Relaxed structures: Au3La on amorphous SiO2

The learned potential PET-MAD made the oxide and the electrode by melting and quenching. DFT then relaxed the atoms toward forces of 0.1 eV/Å.

A periodic stack of oxide and electrode (Au41La14O68Si34), relaxed in r2SCAN:
157
Lattice="10.5 0 0 0 10.5 0 0 0 27.0508" pbc="T T T"
O 7.164 7.879 0.105
O 5.586 5.712 0.338
Si 3.675 8.802 0.417
Si 5.389 4.15 0.699
O 6.881 3.526 0.839
O 9.54 4.274 0.792
Si 0.439 5.106 0.923
Si 6.123 7.073 1.036
O 7.458 10.335 1.096
O 4.845 8.042 1.237
O 1.74 4.199 1.26
O 2.98 9.817 1.454
Si 8.32 3.552 1.6
O 8.774 2.026 1.842
O 2.695 1.895 1.925
O 4.377 4 1.972
O 0.218 6.151 2.14
Si 2.842 3.477 2.192
Si 8.228 0.578 2.301
O 6.912 6.668 2.393
Si 2.784 0.426 2.593
O 9.46 10.138 2.728
O 8.026 4.314 3.004
O 1.453 0.057 3.411
O 7.226 0.8 3.551
Si 7.579 5.765 3.566
O 3.993 0.495 3.673
O 2.517 3.809 3.748
Si 0.013 6.634 3.667
O 0.393 8.186 3.747
Si 0.116 9.756 3.783
O 8.957 6.437 4.119
O 4.98 7.808 4.353
O 1.081 5.869 4.629
O 6.428 5.582 4.716
O 0.213 2.208 4.906
Si 2.308 4.87 4.942
Si 6.973 0.691 5.14
O 3.708 5.63 5.234
Si 5.126 6.406 5.232
Si 4.101 0.748 5.272
O 10.139 10.165 5.284
O 5.569 1.439 5.531
O 6.739 9.608 5.5
Si 5.368 8.752 5.65
O 2.824 1.579 5.797
Si 9.857 1.145 5.87
O 8.25 1.36 5.923
Si 1.435 2.365 6.014
O 4.163 9.782 5.991
O 1.791 3.949 6.227
O 5.527 7.364 6.58
O 0.447 1.539 7.12
Au 4.587 4.461 8.441
La 1.463 5.206 8.863
Au 8.796 4.365 9.02
La 6.622 6.846 8.95
Au 8.349 9.758 9.201
Au 4.502 9.297 9.254
La 6.346 1.633 9.378
La 0.488 0.724 9.635
Au 9.746 7.202 9.682
Au 3.356 2.376 10.042
Au 3.832 6.609 10.346
Au 1.684 8.596 10.339
Au 6.129 4.369 10.789
Au 0.899 3.268 11.118
Au 7.76 7.833 11.63
Au 1.321 6.14 11.695
Au 7.457 0.094 11.916
La 8.878 4.902 11.942
Au 5.421 2.003 12.226
Au 1.85 0.456 12.297
La 4.551 9.476 12.266
Au 9.657 1.469 12.627
Au 5.54 6.517 12.637
La 3.452 4.294 13.04
La 10.32 8.615 13.143
Au 6.53 4.176 13.93
Au 3.044 7.291 13.931
Au 1.185 2.711 14.098
Au 0.573 5.653 14.33
Au 7.099 8.731 14.257
Au 3.686 1.405 14.37
Au 8.408 6.361 14.715
Au 9.141 3.476 14.798
La 6.9 1.254 15.033
Au 1.938 9.697 14.96
Au 9.916 0.481 15.351
Au 4.738 9.502 15.439
La 5.387 6.469 15.912
Au 4.865 3.382 16.146
Au 2.673 5.236 16.233
Au 1.198 7.453 16.78
La 1.921 2.247 17.004
Au 7.76 4.816 17.06
Au 0.078 4.805 17.192
La 8.572 7.872 17.463
Au 9.151 2.423 17.556
Au 4.837 1.067 17.673
Au 2.867 9.512 17.667
Au 0.076 10.171 17.838
Au 7.557 0.324 18.062
Au 5.574 8.808 18.094
Au 3.701 4.072 18.684
Au 5.984 6.179 18.969
La 6.447 3.216 19.268
La 3.053 6.897 19.317
O 9.181 7.12 19.45
Si 0.714 9.652 20.013
O 1.106 2.746 20.431
O 0.986 8.015 20.498
O 1.961 0.149 20.609
O 0.552 5.509 20.613
Si 10.2 6.938 20.62
O 10.014 9.906 21.147
Si 0.472 4.02 21.237
Si 1.782 1.558 21.362
O 9.426 3.622 21.493
O 3.081 2.301 22.038
O 6.922 3.301 21.998
O 9.364 7.016 22.036
O 3.953 7.555 22.291
O 8.6 1.176 22.375
Si 8.453 2.751 22.421
Si 9.943 0.259 22.489
O 6.802 8.034 22.492
O 0.724 1.256 22.59
O 1.254 4.072 22.681
O 3.684 4.971 22.703
Si 2.785 3.622 22.959
Si 8.061 7.093 22.978
Si 5.313 8.099 23.12
O 7.332 5.671 23.214
Si 6.95 4.154 23.459
Si 3.697 6.39 23.486
O 5.035 9.573 23.703
O 9.844 9.892 23.827
O 8.303 3.349 23.942
O 5.057 6.912 24.265
O 5.671 3.878 24.357
O 8.608 7.642 24.406
O 3.128 3.187 24.482
O 2.464 6.43 24.531
O 5.006 1.363 24.924
Si 9.688 8.736 24.922
Si 4.598 2.901 25.087
Si 5.239 10.291 25.138
O 0.636 8.105 25.201
O 6.744 10.031 25.645
Si 1.64 7.016 25.815
O 4.222 9.683 26.23
O 9.152 9.353 26.324
O 4.589 3.332 26.624
O 0.785 5.871 26.586
Si 7.625 9.398 26.84
O 2.633 7.709 26.89

A periodic stack of oxide and electrode (Au41La14O68Si34), relaxed in r2SCAN:
157
Lattice="10.5 0 0 0 10.5 0 0 0 27.8124" pbc="T T T"
O 4.915 8.817 0.131
O 4.515 1.629 0.172
O 7.554 8.566 0.464
Si 9.002 7.855 0.793
Si 6.154 9.045 1.135
O 2.4 0.52 1.195
O 9.758 9.021 1.577
O 5.998 0.107 1.699
Si 5.147 1.494 1.653
O 9.265 6.517 1.724
O 5.766 2.933 2.197
O 6.086 7.954 2.299
O 0.289 0.645 2.44
O 1.365 6.271 2.434
O 3.484 4.539 2.53
Si 1.898 0.931 2.706
O 3.861 1.765 2.752
Si 9.806 9.978 2.84
Si 10.302 5.923 2.854
O 10.23 4.304 3.024
Si 4.408 3.33 3.096
Si 2.755 5.865 3.19
O 3.869 7.038 3.248
O 8.379 0.072 3.395
O 1.535 2.402 3.383
Si 5.361 7.536 3.645
O 2.43 10.301 3.781
Si 0.189 3.094 4.018
O 10.411 9.175 4.106
O 9.895 6.512 4.314
O 9.321 2.278 4.391
O 6.237 6.419 4.441
O 4.649 3.628 4.644
O 5.419 8.878 4.551
Si 8.35 1.018 4.73
O 2.319 5.606 4.711
O 6.811 1.378 5.143
Si 2.774 10.258 5.372
O 3.915 0.934 5.489
O 0.777 3.576 5.455
Si 10.365 9.566 5.66
O 9.16 0.177 5.939
Si 9.774 6.644 5.928
Si 1.679 4.816 5.967
Si 6.585 6.303 6.043
Si 5.441 1.17 6.08
O 3.482 8.972 6.118
O 1.271 10.294 6.091
Si 5.124 8.897 6.158
Si 4.607 3.919 6.259
O 8.207 6.233 6.297
O 10.002 8.192 6.428
O 5.739 5.033 6.575
O 0.529 5.816 6.601
O 3.067 4.3 6.712
O 5.892 7.609 6.762
O 5.744 10.248 6.813
O 5.209 2.545 6.904
La 9.874 0.976 8.813
Au 9.825 3.918 8.93
Au 7.082 2.138 9.285
Au 2.227 0.896 9.441
Au 3.28 5.575 9.825
Au 5.235 7.599 9.812
Au 4.772 10.348 9.802
Au 4.239 2.675 9.905
Au 5.946 4.837 9.944
Au 0.629 6.276 10.138
Au 7.61 9.988 10.263
Au 10.17 8.837 10.411
La 1.355 3.514 11.121
La 7.849 6.916 11.108
Au 8.267 3.984 11.24
La 2.672 8.394 11.26
Au 0.997 0.48 11.884
La 6.264 1.796 12.135
Au 5.776 9.21 12.366
Au 9.517 2.165 12.791
Au 3.627 0.447 12.983
Au 10.482 6.832 12.963
Au 5.856 4.833 13.09
Au 3.603 3.196 13.249
La 9.158 9.549 13.384
Au 3.797 7.082 13.88
Au 6.867 7.258 13.959
Au 1.371 4.767 14.078
Au 1.775 9.156 14.178
La 8.573 4.523 14.546
La 1.273 1.677 14.875
Au 5.758 2.256 15.037
Au 8.261 1.302 15.195
La 5.152 9.58 15.464
La 4.03 4.717 15.949
Au 8.275 8.32 16.105
La 0.866 7.29 16.329
Au 6.513 6.235 16.532
Au 3.653 1.779 16.687
Au 10.146 10.277 16.706
Au 1.083 4.31 16.915
Au 7.005 3.571 17.226
Au 2.322 9.836 17.156
Au 9.713 2.43 17.407
Au 3.82 7.407 17.402
Au 9.173 5.683 17.773
Au 6.322 8.542 18.229
Au 9.324 8.34 18.671
Au 4.546 0.076 18.75
Au 3.044 4.979 18.811
La 7.515 0.811 18.874
La 1.788 1.933 19.081
Au 4.947 2.85 19.124
La 6.226 5.625 19.433
Au 8.637 3.703 19.724
Si 10.298 9.007 20.654
O 0.199 0.197 20.804
O 7.505 0.065 20.954
O 1.246 8.433 21.196
O 6.623 8.036 21.417
O 2.466 6.194 21.702
O 5.05 5.918 21.82
O 3.918 8.318 21.872
O 9.207 8.753 21.887
Si 7.662 9.303 21.878
O 1.056 2.309 21.977
Si 2.37 7.776 22.095
Si 5.305 7.536 22.212
Si 0.357 0.847 22.281
O 3.172 3.793 22.389
Si 3.617 5.344 22.453
Si 1.76 3.327 23.062
O 9.568 0.835 23.31
O 7.237 9.6 23.432
O 1.235 10.445 23.363
O 0.824 4.599 23.48
O 2.094 7.81 23.71
O 5.635 7.59 23.785
O 3.694 5.775 24.022
O 2.019 2.508 24.425
Si 10.469 10.484 24.444
Si 6.575 8.662 24.556
Si 2.799 6.87 24.84
O 9.754 6.247 24.916
Si 0.456 5.154 24.989
O 10.019 9.032 24.976
O 7.716 7.853 25.359
O 5.596 9.493 25.538
O 1.697 5.985 25.63
Si 9.306 7.682 25.573
O 0.219 1.02 25.677
Si 1.106 2.388 25.771
O 0.24 3.779 25.869
O 3.601 7.765 25.909
Si 4.324 9.098 26.467
O 3.247 10.311 26.57
O 2.113 2.205 27.012
O 9.639 7.568 27.152
Si 3.037 1.031 27.624
